Relaxed structures: amorphous SiO2/HfO2 with an oxide layer of 75% B and 25% V

Each slab has the added oxide between SiO2 below and HfO2 above. Learned potentials melted, quenched and relaxed it. DFT then relaxed only its middle, for up to 12 steps.

A slab (B6Hf24O110Si24V2), relaxed in r2SCAN:
166
Lattice="10.5 0 0 0 10.5 0 0 0 29" pbc="T T F"
O 4.816 9.271 5.237
O 5.303 1.534 5.363
O 7.318 10.379 5.448
O 2.946 6.941 5.46
O 1.127 8.597 5.551
O 5.71 4.229 5.664
Si 5.718 0.02 5.811
O 1.994 0.681 5.88
O 5.503 6.865 5.945
O 0.053 6.23 6.027
Si 4.252 7.87 5.953
Si 1.434 7.113 6.146
Si 5.011 2.874 6.245
O 3.381 3.003 6.211
O 7.854 5.862 6.163
O 9.991 10.393 6.154
O 0.699 2.908 6.321
O 8.59 2.023 6.438
Si 1.025 9.971 6.379
Si 8.499 0.38 6.46
Si 6.28 5.552 6.451
Si 2.096 2.129 6.636
Si 9.253 5.872 6.995
Si 9.8 2.844 7.168
O 5.594 0.103 7.434
O 3.852 8.416 7.42
O 9.397 4.352 7.534
O 5.571 2.79 7.79
O 1.685 7.072 7.765
O 1.512 9.627 7.909
O 8.112 10.235 7.903
O 6.005 5.307 8.052
O 2.183 1.842 8.241
O 9.069 6.907 8.259
Si 2.499 8.381 8.301
O 10.091 1.973 8.504
Si 6.66 10.375 8.616
Si 5.738 3.947 8.929
Si 1.01 2.113 9.318
O 6.169 9.063 9.386
O 4.229 3.908 9.593
O 1.442 3.649 9.723
O 6.904 1.013 9.757
O 2.866 8.47 9.892
O 2.85 5.97 10.029
O 6.695 3.564 10.153
Si 2.825 4.363 10.197
O 0.949 1.133 10.628
Si 3.486 7.247 10.746
Si 6.981 2.144 10.894
O 5.095 7.335 10.918
Si 6.122 8.606 10.908
O 7.619 8.192 11.375
O 8.42 2.455 11.589
O 9.877 9.694 11.711
O 2.784 4.124 11.795
O 5.478 9.761 11.883
Si 0.485 0.359 11.986
O 5.896 1.644 12.024
O 3.008 7.179 12.342
B 5.214 0.513 12.397
Si 8.77 8.72 12.39
O 0.144 3.904 12.473
Si 9.488 2.76 12.762
O 1.776 10.326 12.828
O 10.262 1.373 13.011
Si 1.7 4.029 12.956
O 9.648 7.5 13.064
O 4.237 0.632 13.379
O 4.684 5.052 13.579
O 7.839 9.36 13.592
O 2.084 2.672 13.743
V 3.709 6.49 13.76
Si 2.834 0.129 14.021
O 2.084 5.215 14.024
O 5.033 7.511 14.088
O 8.822 3.15 14.162
O 6.562 3.75 14.166
O 7.652 6.43 14.408
Si 9.237 6.762 14.45
B 5.456 4.424 14.561
B 7.77 3.69 14.822
Hf 6.81 8.242 14.829
O 3.094 9.251 14.823
O 10.296 5.738 15.034
B 1.989 2.407 15.072
O 2.277 1.07 15.304
O 2.787 7.006 15.348
O 9 7.98 15.609
O 5.034 4.511 15.845
B 3 8.32 15.79
O 1.682 3.378 15.997
O 7.982 4.137 16.082
Hf 1.489 5.371 16.064
B 9.667 9.085 16.11
O 5.827 9.184 16.23
O 0.484 9.134 16.312
O 8.729 10.055 16.467
O 3.087 8.56 17.123
O 6.687 6.394 17.54
O 3.187 5.765 17.629
O 10.459 5.999 17.591
O 6.777 1.028 17.67
Hf 8.474 5.038 17.722
O 3.362 0.555 17.803
O 10.405 0.858 17.816
Hf 5.114 4.91 17.765
Hf 1.528 10.077 17.826
Hf 5.259 10.079 17.865
V 8.582 10.297 18.205
O 4.703 3.12 18.577
O 9.292 3.574 18.703
O 6.868 4.134 18.653
O 7.13 9.255 18.675
O 9.593 9.012 18.758
O 1.716 3.175 19.01
Hf 3.187 7.202 19.059
O 1.572 8.499 19.086
O 4.824 8.498 19.099
Hf 6.668 2.218 19.205
Hf 10.472 7.178 19.24
Hf 3.232 1.979 19.263
Hf 0.025 2.211 19.252
Hf 6.615 7.405 19.261
O 8.525 6.37 19.581
O 1.592 0.659 19.74
O 8.498 1.018 19.663
O 5.001 6.041 19.651
O 5.132 0.862 19.751
O 1.581 6.102 19.816
O 3.309 2.015 21.359
O 6.805 2.011 21.361
O 10.31 2.01 21.366
O 3.311 7.264 21.367
O 6.807 7.261 21.37
O 10.306 7.26 21.37
O 3.304 4.738 21.562
O 6.805 4.737 21.561
O 10.31 4.734 21.561
O 3.305 9.989 21.565
O 6.808 9.983 21.56
O 10.306 9.985 21.556
Hf 1.555 0.601 21.846
Hf 5.058 0.598 21.848
Hf 8.556 0.599 21.847
Hf 1.557 5.849 21.854
Hf 5.056 5.851 21.855
Hf 8.559 5.85 21.852
Hf 3.306 3.261 22.947
Hf 6.805 3.263 22.945
Hf 10.307 3.264 22.948
Hf 10.307 8.517 22.949
Hf 3.306 8.514 22.951
Hf 6.808 8.512 22.952
O 1.564 1.968 23.32
O 5.058 1.968 23.319
O 8.55 1.971 23.317
O 1.563 7.221 23.323
O 5.057 7.218 23.329
O 8.559 7.22 23.325
O 1.555 4.408 23.38
O 5.053 4.408 23.375
O 8.558 4.41 23.372
O 1.552 9.662 23.374
O 5.058 9.658 23.373
O 8.558 9.662 23.373

A slab (B6Hf24O110Si24V2), relaxed in r2SCAN:
166
Lattice="10.5 0 0 0 10.5 0 0 0 29" pbc="T T F"
O 5.42 7.312 5.249
O 3.835 1.949 5.25
O 4.566 9.791 5.332
O 7.179 9.641 5.41
O 4.214 4.76 5.497
O 2.009 0.063 5.684
O 0.617 8.298 5.741
O 9.753 10.49 5.742
O 2.869 7.014 5.788
Si 5.799 8.831 5.815
Si 3.579 0.453 5.893
O 0.619 5.64 5.876
Si 4.319 6.324 5.992
O 7.817 1.751 6.099
Si 3.627 3.347 6.096
Si 8.202 0.136 6.222
Si 0.658 9.84 6.238
O 2.006 3.444 6.274
Si 1.352 7.005 6.337
O 9.778 3.491 6.384
Si 0.667 4.243 6.706
Si 8.435 2.931 7.084
O 5.976 8.555 7.408
O 3.978 0.544 7.471
O 4.425 3.103 7.492
O 7.401 4.099 7.607
O 4.625 6.351 7.595
O 0.725 9.852 7.847
O 8.092 10.269 7.817
O 1.272 7.04 7.97
Si 4.677 1.736 8.33
O 0.771 4.534 8.305
Si 5.634 7.336 8.421
O 8.822 2.155 8.451
O 6.238 1.427 8.654
Si 7.788 0.97 8.865
O 6.863 6.361 8.871
Si 6.806 4.737 9.02
Si 0.864 5.941 9.07
Si 1.075 9.946 9.411
O 9.946 6.369 9.739
O 1.942 0.716 9.819
O 4.063 1.973 9.788
O 5.309 4.612 9.771
O 5.03 7.937 9.783
O 1.883 8.64 9.894
O 1.976 6.025 10.249
O 10.242 10.099 10.277
O 7.822 0.356 10.359
O 7.473 4.018 10.372
Si 3.25 0.966 10.741
O 4.129 10.113 10.899
Si 1.962 7.473 11.006
O 8.592 8.279 11.018
Si 8.887 9.871 11.069
Si 6.021 4.249 11.229
Si 9.638 7.049 11.182
Si 4.561 8.597 11.166
O 0.565 7.534 11.844
O 3.334 7.713 11.805
O 5.145 3.222 12.077
O 2.922 1.538 12.194
O 9.018 5.955 12.155
O 6.425 5.455 12.287
O 5.735 8.617 12.299
O 8.96 10.291 12.626
Si 7.777 5.69 13.141
Hf 3.695 2.907 13.432
O 8.19 2.186 13.563
O 2.034 3.957 13.672
Si 5.635 9.334 13.743
O 6.593 0.15 13.788
Si 8.162 0.602 13.768
O 10.295 3.222 13.926
B 8.927 3.291 13.858
O 8.245 4.444 14.038
O 4.059 9.671 13.986
B 0.823 4.076 14.22
O 7.711 6.913 14.184
O 4.785 4.026 14.69
O 10.407 7.812 14.913
O 6.096 8.404 14.984
O 3.507 1.545 15.078
B 7.326 7.813 15.095
O 1.361 10.245 15.109
O 8.913 0.247 15.165
O 0.615 5.08 15.199
V 3.074 10.418 15.228
V 0.594 6.655 15.911
B 5.107 4.109 15.966
Hf 10.179 9.542 15.981
O 8.166 8.225 16.114
O 2.125 7.349 16.18
O 6.484 4.003 16.298
O 3.536 9.658 16.677
B 7.021 3.038 17.037
O 4.159 4.269 16.953
O 8.292 2.534 17.13
O 10.155 6.856 17.401
O 1.057 9.527 17.738
O 9.173 9.922 17.84
O 6.17 2.295 17.908
O 1.1 3.119 17.916
O 6.813 6.477 17.977
Hf 2.622 8.236 17.991
Hf 7.986 8.023 18.116
O 6.685 9.725 18.081
Hf 7.859 0.96 18.334
Hf 2.698 4.254 18.277
O 2.033 6.185 18.352
O 4.379 7.868 18.998
O 3.463 2.31 19.15
O 3.607 10.446 19.209
B 2.878 1.084 19.374
O 9.544 4.759 19.377
Hf 0.004 3.071 19.512
Hf 5.654 6.235 19.514
Hf 0.276 6.307 19.462
Hf 0.077 9.783 19.469
O 9.432 1.227 19.577
Hf 5.394 3.006 19.633
O 4.263 4.726 19.564
O 9.469 8.018 19.59
Hf 5.396 9.602 19.576
O 1.598 0.999 19.925
O 1.53 8.212 19.923
O 6.524 1.023 20.017
O 6.708 4.48 20.042
O 1.492 4.465 20.105
O 6.734 8.036 20.064
O 0.302 2.792 21.68
O 5.548 2.808 21.678
O 0.306 6.295 21.681
O 5.551 6.297 21.678
O 0.299 9.8 21.674
O 5.55 9.795 21.671
O 2.827 2.801 21.878
O 8.076 2.801 21.873
O 2.83 6.299 21.874
O 8.082 6.295 21.868
O 2.827 9.8 21.866
O 8.073 9.797 21.877
Hf 1.711 1.049 22.16
Hf 6.964 1.049 22.16
Hf 1.714 4.55 22.166
Hf 6.96 4.55 22.163
Hf 1.714 8.05 22.158
Hf 6.963 8.044 22.159
Hf 4.298 2.801 23.264
Hf 9.548 2.796 23.262
Hf 4.299 6.3 23.264
Hf 9.547 6.295 23.261
Hf 4.297 9.799 23.254
Hf 9.55 9.796 23.259
O 0.341 1.044 23.634
O 5.59 1.051 23.627
O 0.341 4.545 23.635
O 5.591 4.552 23.638
O 5.591 8.05 23.631
O 0.341 8.052 23.628
O 3.15 1.048 23.685
O 8.401 1.05 23.687
O 8.4 4.55 23.689
O 3.15 4.553 23.695
O 8.401 8.042 23.687
O 3.151 8.053 23.685

A slab (B6Hf24O110Si24V2), relaxed in r2SCAN:
166
Lattice="10.5 0 0 0 10.5 0 0 0 29" pbc="T T F"
O 3.696 0.195 5.241
O 1.957 2.213 5.279
O 0.95 10.071 5.328
O 6.264 9.827 5.442
O 7.103 7.134 5.615
O 8.821 9.131 5.625
Si 2.177 0.62 5.702
O 6.562 4.452 5.709
O 9.173 5.46 5.705
O 1.336 4.87 5.795
O 0.394 7.495 5.956
Si 5.102 0.3 6.098
Si 2.313 3.588 6.145
O 3.919 3.954 6.054
Si 7.304 8.705 6.07
Si 10.387 9.056 6.112
O 5.554 1.892 6.218
Si 7.601 5.665 6.152
Si 0.138 5.901 6.306
Si 5.445 3.518 6.512
O 2.238 0.575 7.31
O 4.855 10.169 7.582
O 2.057 3.175 7.693
O 6.982 8.707 7.683
O 10.259 9.547 7.655
O 7.612 5.646 7.774
O 0.058 5.784 7.921
O 5.776 3.847 8.102
Si 1.889 1.726 8.377
Si 5.565 8.991 8.448
O 4.657 7.613 8.487
O 2.17 6.928 8.707
O 0.335 1.472 8.774
Si 6.919 4.729 8.906
Si 10.296 10.442 8.984
Si 0.963 5.986 9.241
Si 3.389 7.619 9.487
O 2.901 1.606 9.619
O 8.847 10.457 9.744
O 8.067 3.992 9.828
O 6.081 5.652 9.937
O 5.733 9.593 9.912
O 1.671 4.718 10.027
O 3.065 9.131 9.967
O 0.655 9.688 10.101
O 7.986 7.946 10.161
O 0.028 6.805 10.264
O 3.542 6.882 10.928
Si 8.306 9.423 10.888
Si 9.171 7.203 11.047
Si 1.894 9.456 11.06
Si 3.147 1.494 11.217
O 4.183 4.519 11.35
O 4.728 1.087 11.445
Si 8.163 4.294 11.446
Si 2.563 4.398 11.378
Si 5.588 5.305 11.441
Si 5.611 10.206 11.4
O 8.719 5.804 11.722
O 2.468 2.841 11.835
O 7.207 10.273 11.755
O 2.276 0.291 11.862
O 9.348 8.609 11.925
O 6.65 4.21 12.006
O 1.675 8.23 12.098
O 9.017 3.215 12.329
Si 2.656 6.971 12.329
O 5.804 6.602 12.378
O 4.941 9.145 12.409
O 1.995 5.491 12.464
Si 5.137 7.78 13.267
O 3.636 7.223 13.575
V 8.827 3.121 14.11
O 7.147 3.029 14.514
O 5.964 8.118 14.573
O 9.39 4.521 14.786
O 9.504 1.82 14.98
B 6.464 2.385 15.563
O 7.586 6.688 15.568
B 6.64 7.652 15.704
O 5.27 2.975 15.933
O 7.01 1.303 16.12
O 2.759 8.371 16.058
O 2.096 0.196 16.321
O 0.534 6.227 16.401
Hf 9.089 5.773 16.468
B 2.134 9.373 16.714
Hf 8.886 0.932 16.768
B 1.529 1.253 16.942
O 2.185 2.486 16.919
O 6.333 8.229 16.9
O 8.934 9.473 16.852
V 4.39 3.583 17.328
O 2.749 4.657 17.304
Hf 2.148 6.877 17.272
O 0.346 1.219 17.635
O 8.461 4.298 17.58
B 1.874 3.628 17.667
B 8.464 8.652 17.828
O 1.406 8.872 17.803
O 5.231 4.801 17.97
O 8.748 7.289 17.954
O 4.208 10.163 18.304
O 8.245 1.645 18.487
O 4.422 2.425 18.514
O 4.201 7.17 18.496
Hf 5.519 8.799 18.618
O 1.045 3.668 18.727
O 7.769 9.16 18.924
O 1.123 6.721 19.016
Hf 8.108 3.666 19.475
O 2.166 0.058 19.791
Hf 1.054 8.817 19.839
Hf 4.096 0.895 19.874
Hf 0.81 1.559 19.856
O 6.785 5.197 19.888
O 9.421 5.207 20.037
Hf 4.781 5.95 19.952
Hf 8.152 6.815 19.96
O 10.007 10.482 20.037
Hf 7.855 0.541 20.129
O 5.938 10.372 20.119
O 3.028 5.088 20.248
Hf 1.077 5.245 20.25
O 6.157 7.604 20.345
O 6.714 2.425 20.403
O 2.653 2.355 20.5
O 9.669 2.636 20.492
O 9.778 7.871 20.531
O 2.682 8.054 20.581
O 1.003 1.253 22.085
O 4.5 1.254 22.084
O 8.005 1.254 22.084
O 1.005 6.503 22.083
O 4.508 6.504 22.084
O 8.009 6.504 22.081
O 1.008 3.782 22.282
O 4.509 3.781 22.284
O 8.01 3.782 22.281
O 1.008 9.031 22.279
O 4.508 9.033 22.279
O 8.006 9.032 22.276
Hf 2.757 2.67 22.57
Hf 6.26 2.671 22.569
Hf 9.758 2.669 22.57
Hf 2.758 7.92 22.566
Hf 6.257 7.92 22.564
Hf 9.757 7.92 22.563
Hf 1.006 0.006 23.669
Hf 4.506 0.007 23.669
Hf 8.006 0.004 23.668
Hf 1.008 5.255 23.671
Hf 4.509 5.255 23.671
Hf 8.01 5.259 23.669
O 2.755 1.301 24.043
O 6.254 1.302 24.041
O 9.756 1.302 24.045
O 2.758 6.551 24.039
O 6.26 6.552 24.038
O 9.757 6.555 24.042
O 2.757 4.109 24.098
O 6.261 4.112 24.095
O 9.758 4.112 24.095
O 2.756 9.36 24.091
O 6.257 9.36 24.092
O 9.755 9.361 24.088

A slab (B6Hf24O110Si24V2), relaxed in r2SCAN:
166
Lattice="10.5 0 0 0 10.5 0 0 0 29" pbc="T T F"
O 8.274 3.358 5.225
O 6.327 1.685 5.307
O 5.627 4.313 5.541
O 10.084 5.055 5.635
O 4.597 10.316 5.667
O 1.891 0.118 5.766
Si 6.782 3.162 5.797
O 0.167 2.249 5.94
Si 9.652 3.538 6.081
O 1.067 7.062 6.087
O 9.02 7.674 6.107
O 9.786 10.264 6.066
Si 5.993 0.391 6.234
O 7.184 9.766 6.169
O 3.271 8.268 6.306
O 3.303 5.57 6.382
Si 10.114 6.482 6.445
Si 3.222 9.884 6.387
Si 0.534 0.724 6.469
Si 8.67 9.215 6.597
Si 4.653 4.762 6.806
Si 2.508 6.942 6.799
O 6.888 3.154 7.425
O 4.352 3.371 7.643
O 9.363 3.619 7.664
O 5.704 0.952 7.758
O 5.41 5.811 7.772
O 3.261 10.345 7.939
O 9.987 6.098 8.037
O 0.81 0.624 8.098
Si 5.638 2.513 8.231
O 8.748 9.251 8.219
O 2.224 7.022 8.391
Si 9.175 4.836 8.703
O 6.569 7.898 8.717
Si 2.168 0.381 8.988
O 7.698 5.417 8.967
Si 6.348 6.304 8.972
Si 7.703 8.883 9.377
O 2.653 1.862 9.503
O 2.859 4.59 9.519
Si 2.296 6.113 9.739
O 5.88 2.686 9.787
O 6.903 10.178 9.942
O 9.577 4.254 10.169
O 1.786 9.936 10.246
Si 2.714 3.198 10.4
O 0.887 5.944 10.513
O 5.802 6.268 10.515
O 8.543 8.203 10.595
O 4.209 10.232 10.644
O 3.197 6.903 10.81
Si 5.767 10.185 11.09
O 1.345 3.396 11.24
Si 0.269 4.595 11.191
Si 5.508 2.603 11.354
O 3.955 3.053 11.44
Si 2.833 10.033 11.485
O 5.87 8.728 11.789
O 5.89 1.103 11.887
Si 5.949 7.1 11.909
O 6.395 3.641 12.226
Si 8.608 7.963 12.198
O 2.421 0.796 12.413
Si 3.173 7.196 12.399
O 7.435 6.853 12.542
O 2.888 8.781 12.496
O 10.394 4.951 12.74
O 10.077 7.498 12.68
O 4.676 6.75 12.888
O 8.283 9.333 12.989
O 8.678 2.268 13.065
O 2.009 6.458 13.243
Si 0.401 6.342 13.444
V 7.446 3.115 13.566
B 2.278 0.706 13.764
B 8.191 9.5 14.347
O 1.075 0.875 14.447
O 3.223 0.238 14.629
O 6.46 2.069 14.559
O 8.062 4.373 14.657
O 7.159 10.303 14.771
O 0.04 6.329 15.056
O 9.04 8.863 15.19
B 7.073 1.054 15.286
O 1.188 8.946 15.441
B 5.211 7.049 15.702
O 6.457 7.23 15.776
V 1.79 10.461 15.825
O 3.953 6.976 15.867
O 0.496 3.539 15.986
Hf 9.415 4.764 15.959
O 2.425 2.036 16.442
O 7.572 1.395 16.479
Hf 10.161 8.042 16.542
B 1.59 3.116 16.627
O 3.321 9.568 16.829
O 8.82 6.476 16.982
B 4.573 10.014 17.042
O 4.96 0.771 17.337
O 1.034 0.108 17.466
O 5.379 8.991 17.64
O 2.11 3.834 17.728
O 8.655 3.932 17.666
O 8.739 8.857 17.82
O 5.397 3.391 17.932
Hf 3.557 7.501 17.913
Hf 7.154 7.454 17.89
O 1.559 7.995 17.937
O 5.357 6.414 18.046
Hf 3.676 2.338 18.093
Hf 7.518 2.284 18.21
O 9.158 1.328 18.759
O 0.113 5.989 19.051
Hf 1.753 9.717 19.115
O 3.278 5.999 19.213
O 3.368 0.744 19.319
Hf 5.372 4.854 19.335
Hf 1.65 4.83 19.438
Hf 8.995 4.915 19.419
O 7.356 6.103 19.35
Hf 8.672 10.092 19.41
Hf 5.237 10.162 19.44
O 6.789 0.833 19.468
O 3.581 8.702 19.684
O 3.61 3.518 19.84
O 6.916 8.772 19.753
O 0.044 3.583 19.935
O 7.096 3.605 19.867
O 10.49 9.216 19.889
O 1.778 4.729 21.501
O 5.279 4.733 21.503
O 8.771 4.733 21.503
O 1.778 9.977 21.497
O 5.279 9.981 21.498
O 8.77 9.982 21.498
O 1.781 2.202 21.692
O 5.283 2.204 21.698
O 8.781 2.206 21.696
O 1.78 7.452 21.694
O 5.281 7.454 21.698
O 8.779 7.455 21.696
Hf 0.031 3.317 21.984
Hf 3.531 3.318 21.983
Hf 7.031 3.322 21.987
Hf 0.031 8.566 21.98
Hf 3.532 8.567 21.981
Hf 7.03 8.571 21.984
Hf 1.781 0.73 23.079
Hf 5.282 0.732 23.083
Hf 8.78 0.733 23.082
Hf 1.781 5.981 23.084
Hf 5.282 5.982 23.088
Hf 8.779 5.983 23.087
O 0.028 9.937 23.449
O 0.032 1.878 23.509
O 3.53 1.877 23.51
O 7.032 1.879 23.51
O 0.029 4.687 23.455
O 3.531 4.687 23.457
O 7.028 4.689 23.465
O 0.031 7.129 23.51
O 3.53 7.129 23.511
O 7.032 7.13 23.512
O 3.53 9.936 23.452
O 7.029 9.938 23.46

A slab (B6Hf24O110Si24V2), relaxed in r2SCAN:
166
Lattice="10.5 0 0 0 10.5 0 0 0 30" pbc="T T F"
O 10.432 10.447 5.475
O 2.629 0.649 5.576
O 0.204 5.222 5.573
O 7.85 9.579 5.598
O 2.8 4.302 5.692
O 0.784 2.546 5.753
O 5.471 4.987 5.804
O 8.093 5.905 5.764
O 9.876 7.841 5.926
O 6.049 7.687 5.957
O 5.212 10.276 5.972
Si 1.084 0.961 6.056
Si 1.238 4.073 6.154
Si 9.383 9.387 6.168
O 4.524 2.376 6.288
Si 6.55 6.152 6.271
Si 9.622 6.257 6.273
Si 4.026 0.804 6.444
Si 4.257 4.004 6.388
Si 6.425 9.243 6.356
O 1.032 0.646 7.644
O 1.184 4.244 7.766
O 9.28 9.691 7.773
O 4.113 4.438 7.945
O 6.723 6.075 7.865
O 9.85 6.064 7.892
O 3.598 0.367 7.978
O 6.734 9.429 7.958
Si 8.024 10.09 8.722
Si 2.177 0.593 8.766
O 7.815 1.216 8.812
Si 0.467 5.274 8.786
O 5.628 2.714 9.091
O 1.446 6.592 9.175
O 1.891 9.486 9.312
Si 4.717 4.041 9.389
Si 6.727 6.252 9.478
Si 7.016 2.25 9.709
O 8.11 3.423 9.771
O 6.088 7.699 9.818
Si 1.969 7.982 9.934
O 2.016 1.526 10.044
O 5.695 5.141 10.033
O -0.001 4.466 10.066
O 8.122 6.108 10.334
O 3.534 7.733 10.334
O 8.243 9.668 10.282
O 3.53 3.89 10.467
Si 9.394 3.49 10.737
Si 4.958 8.273 10.826
O 4.996 9.913 10.851
O 10.086 2.051 11.001
O 6.559 1.682 11.131
O 1.127 7.988 11.332
Si 1.142 1.758 11.405
Si 5.669 0.526 11.841
Si 2.834 4.192 11.904
O 1.97 5.545 11.861
Si 8.492 5.768 11.928
Si 8.11 9.553 11.905
O 8.838 4.173 12.078
O 1.737 3.028 12.158
O 7.796 8.008 12.225
Si 0.985 6.728 12.346
O 5.4 7.671 12.298
O 9.908 6.395 12.434
O 1.218 0.571 12.492
B 6.683 7.244 12.509
O 6.864 10.289 12.625
O 7.073 5.953 12.748
O 9.396 10.028 12.714
O 4.587 1.223 12.773
O 3.86 4.057 13.138
Si 0.14 0.042 13.598
O 1.604 7.168 13.784
B 1.857 8.459 14.119
Hf 4.41 2.529 14.242
O 3.122 9 14.264
O 0.787 9.273 14.379
O 10.264 0.985 14.852
O 7.904 7.593 15.025
B 3.944 8.456 15.223
O 4.285 7.146 15.333
O 6.87 9.666 15.274
O 5.551 3.702 15.418
O 5.367 1.005 15.491
B 7.949 8.881 15.544
O 7.7 5.304 15.624
B 6.657 0.462 15.708
O 3.008 2.241 15.691
B 7.878 6.62 15.977
O 7.663 1.109 16.349
O 4.178 9.187 16.396
O 9.016 9.178 16.368
V 6.499 4.473 16.578
Hf 10.281 0.266 16.739
Hf 3.876 0.677 17.037
V 2.544 3.428 17.102
O 1.769 0.202 17.216
O 2.71 5.156 17.176
O 7.905 6.899 17.304
Hf 4.069 7.162 17.329
O 5.552 5.573 17.498
O 0.963 3.18 17.651
O 7.199 3.413 17.658
O 2.216 7.729 17.767
O 5.621 0.883 18.038
O 3.5 2.59 18.186
Hf 7.586 1.538 18.348
O 9.64 1.457 18.251
O 10.404 9.358 18.423
Hf 8.761 8.224 18.482
O 7.567 9.793 18.562
O 5.469 8.008 18.651
O 3.725 10.1 18.877
O 10.101 6.454 18.961
Hf 1.735 6.164 19.057
Hf 1.79 9.566 19.079
O 3.777 6.11 19.303
Hf 5.697 9.891 19.447
Hf 0.464 2.597 19.61
Hf 5.744 6.262 19.693
O 7.109 4.918 19.815
O 9.326 3.564 20.007
O 1.405 0.819 20.141
O 1.585 4.304 20.086
O 6.926 1.01 20.221
O 7.725 7.497 20.247
O 1.698 7.839 20.19
Hf 8.938 5.463 20.284
O 5.569 9.547 21.531
O 0.153 6.016 21.719
O 5.512 6.436 21.714
O 0.372 2.513 21.863
O 0.365 9.506 21.936
O 2.837 9.6 21.916
O 5.649 2.634 21.973
O 2.915 6.138 21.975
O 2.854 2.482 22.061
Hf 6.841 0.795 22.208
Hf 2.014 4.346 22.202
Hf 1.808 7.8 22.221
Hf 1.726 0.796 22.285
O 8.11 5.839 22.265
Hf 7.05 7.665 22.392
O 8.085 9.691 22.436
O 8.16 2.206 22.86
Hf 4.324 9.573 23.33
Hf 6.962 4.144 23.351
Hf 9.688 6.024 23.449
Hf 4.444 6.274 23.484
Hf 9.747 9.366 23.486
Hf 4.376 2.387 23.582
Hf 9.921 2.687 23.581
O 0.685 4.35 23.728
O 3.601 4.351 23.653
O 5.62 0.61 23.778
O 0.494 7.776 23.79
O 3.181 7.891 23.819
O 5.673 8.103 23.766
O 3.07 0.733 23.891
O 0.093 0.761 23.934
O 8.554 7.716 23.909
O 8.772 4.296 24.29
O 6.133 5.629 24.27
O 5.902 3.077 24.59

A slab (B6Hf24O110Si24V2), relaxed in r2SCAN:
166
Lattice="10.5 0 0 0 10.5 0 0 0 29" pbc="T T F"
O 8.019 7.15 5.208
O 6.321 9.27 5.313
O 5.318 6.712 5.46
O 4.869 4.063 5.601
O 8.17 0.663 5.663
O 5.598 1.404 5.835
Si 6.573 7.713 5.786
O 0.346 6.641 5.855
O 3.066 2.214 6.013
Si 6.651 0.181 6.1
O 2.818 5.676 6.106
Si 4.449 5.534 6.2
Si 9.285 6.987 6.247
O 0.367 1.914 6.251
Si 4.62 2.615 6.333
O 8.524 3.012 6.432
Si 9.27 1.555 6.528
O 1.88 10.378 6.578
Si 1.857 1.486 6.81
Si 1.638 6.504 6.857
O 9.398 8.479 6.899
O 8.886 5.684 7.129
O 2.342 7.92 7.177
O 6.735 7.722 7.406
Si 8.494 4.187 7.545
O 6.513 10.289 7.698
O 4.791 5.529 7.796
Si 1.972 9.331 7.812
O 9.37 0.597 7.852
O 4.869 2.918 7.935
O 7.057 4.287 8.245
Si 9.541 9.507 8.155
O 1.124 5.967 8.323
O 2.27 1.735 8.398
Si 6.81 8.898 8.516
O 9.59 3.572 8.573
Si 5.484 4.293 8.59
O 0.569 9.319 8.648
O 3.149 9.835 8.804
O 8.325 9.046 9.139
Si 2.689 0.702 9.637
O 5.756 8.569 9.676
Si 1.315 6.197 9.917
Si 10.105 3.82 10.091
O 5.052 4.337 10.15
O 2.771 5.626 10.298
O 0.032 5.359 10.43
O 0.915 2.917 10.49
O 1.261 7.693 10.518
O 1.637 10.438 10.643
O 3.741 1.351 10.701
Si 5.183 8.889 11.146
O 8.944 3.455 11.168
Si 3.859 4.812 11.158
O 3.574 8.704 11.262
Si 1.956 8.951 11.263
O 5.629 10.383 11.555
Si 1.528 3.044 12.016
O 3.01 3.678 11.95
Si 4.606 1.013 12.075
O 5.85 7.911 12.222
O 4.539 5.684 12.312
O 5.436 2.294 12.598
Si 9.366 3.564 12.741
O 1.57 1.641 12.766
O 0.444 3.945 12.84
O 1.426 9.076 12.789
Si 5.3 6.776 13.2
O 3.832 0.412 13.425
O 9.148 2.096 13.411
O 8.524 4.745 13.428
B 7.236 4.869 13.797
Hf 1.879 0.098 13.892
B 5.807 2.641 13.882
O 6.681 6.15 13.886
O 6.385 3.859 14.029
O 4.565 7.142 14.572
O 8.692 10.428 14.91
V 9.323 1.373 15.011
O 5.578 1.909 14.989
O 1.853 5.406 15.087
O 5.918 9.411 15.133
O 0.681 1.004 15.372
O 2.864 9.624 15.519
Hf 4.675 0.308 15.706
O 9.863 6.028 15.732
O 1.271 7.902 15.89
O 2.89 2.087 16
O 8.325 2.366 15.96
Hf 5.797 6.352 15.984
Si 0.927 6.307 16.053
O 7.562 5.384 16.164
B 2.448 8.512 16.213
B 6.755 9.385 16.218
O 4.53 4.924 16.34
B 1.461 1.791 16.398
Hf 2.696 4.211 16.411
B 8.804 5.756 16.549
O 0.766 3.037 16.648
O 7.255 8.165 16.602
O 6.685 0.043 17.007
O 3.205 7.97 17.239
O 1.485 5.7 17.51
O 4.244 0.044 17.667
O 1.544 1.108 17.703
Hf 7.354 1.97 17.725
O 9.071 0.827 17.947
O 9.002 5.992 17.898
O 5.598 6.935 18.032
O 5.447 2.163 18.213
Hf 3.434 1.765 18.373
Hf 10.449 2.221 18.481
O 2.848 3.713 18.456
O 8.563 3.338 18.599
Hf 7.772 7.625 18.571
V 4.103 7.5 18.672
O 9.445 8.574 18.846
Hf 5.544 0.047 19.521
Hf 1.778 5.144 19.579
O 4.378 8.786 19.624
O 7.033 9.149 19.581
O 0.341 3.751 19.709
Hf 9.087 4.983 19.694
Hf 8.95 10.244 19.674
O 3.453 6.359 19.801
O 7.259 1.131 19.887
O 7.538 6.272 20.041
O 0.036 1.022 20.067
O 3.845 1.086 20.117
O 0.195 6.249 20.073
O 1.992 5.095 21.738
O 5.487 5.097 21.741
O 8.997 5.099 21.74
O 1.987 10.346 21.733
O 5.497 10.347 21.734
O 8.992 10.349 21.733
O 1.996 2.374 21.921
O 5.49 2.375 21.926
O 8.993 2.374 21.926
O 1.993 7.621 21.931
O 5.492 7.623 21.928
O 8.991 7.623 21.929
Hf 0.244 1.255 22.213
Hf 3.742 1.257 22.212
Hf 7.242 1.258 22.214
Hf 0.242 6.505 22.223
Hf 3.742 6.504 22.223
Hf 7.241 6.507 22.22
Hf 1.995 3.839 23.319
Hf 5.491 3.84 23.321
Hf 8.995 3.84 23.319
Hf 1.992 9.09 23.317
Hf 5.493 9.092 23.317
Hf 8.992 9.095 23.318
O 0.246 2.69 23.74
O 3.742 2.687 23.746
O 7.242 2.693 23.742
O 0.247 5.133 23.697
O 3.738 5.13 23.697
O 7.242 5.133 23.691
O 0.24 7.943 23.746
O 3.744 7.941 23.749
O 7.241 7.944 23.746
O 0.241 10.384 23.688
O 3.74 10.381 23.68
O 7.244 10.386 23.689
